Relaxed point defects in Ag2HgSnSe4 (I-4)

Each is one defect in a periodic cell, named by the atoms that it adds and removes. Nearby atoms may have rearranged, and its site needn't be the most stable one. Unless it was free, the lattice is the bulk crystal's, which may come from another functional.

One Ag vacancy (Ag11Hg6Se24Sn6), relaxed in r2SCAN+rVV10:
47
Lattice="3.0501 -9.1502 -5.9577 3.0501 9.1502 -5.9577 12.2003 24.4005 0" pbc="T T T"
Ag 12.19 12.217 -11.887
Se 7.671 4.561 -10.401
Se 13.735 16.839 -10.393
Ag 6.024 2.899 -9.081
Sn 15.272 24.412 -8.972
Sn 9.105 6.103 -8.94
Sn 9.151 12.215 -8.928
Sn 15.264 18.302 -8.922
Ag 12.339 15.158 -8.823
Se 4.503 -1.53 -7.486
Se 7.691 1.514 -7.489
Se 4.593 4.55 -7.531
Se 7.623 7.602 -7.48
Se 7.634 13.715 -7.497
Se 10.647 16.788 -7.496
Se 13.737 19.811 -7.495
Se 13.82 25.937 -7.492
Se 10.639 10.735 -7.445
Se 14.046 13.808 -7.33
Hg 6.042 12.058 -6.12
Hg 12.294 12.335 -6.053
Hg 6.077 0.016 -5.982
Ag 9.12 9.139 -5.98
Ag 9.156 15.253 -5.974
Ag 3.066 -3.123 -5.945
Ag 3.087 3.1 -5.932
Hg 12.246 24.425 -5.934
Hg 5.966 6.149 -5.844
Hg 12.313 18.225 -5.845
Se 4.482 7.915 -4.592
Se 13.813 16.461 -4.612
Se 4.569 1.559 -4.379
Se 7.606 4.571 -4.401
Se 7.596 10.635 -4.441
Se 10.684 13.762 -4.43
Se 7.592 16.719 -4.437
Se 10.72 19.875 -4.435
Se 13.744 22.808 -4.428
Se 13.708 28.953 -4.417
Ag 3.147 6.224 -3.082
Sn 6.089 9.113 -3.004
Ag 9.102 12.225 -2.969
Ag 9.128 18.311 -2.976
Ag 2.913 0.098 -2.851
Sn 12.212 21.354 -2.944
Se 7.558 13.781 -1.499
Se 1.198 1.437 -1.373
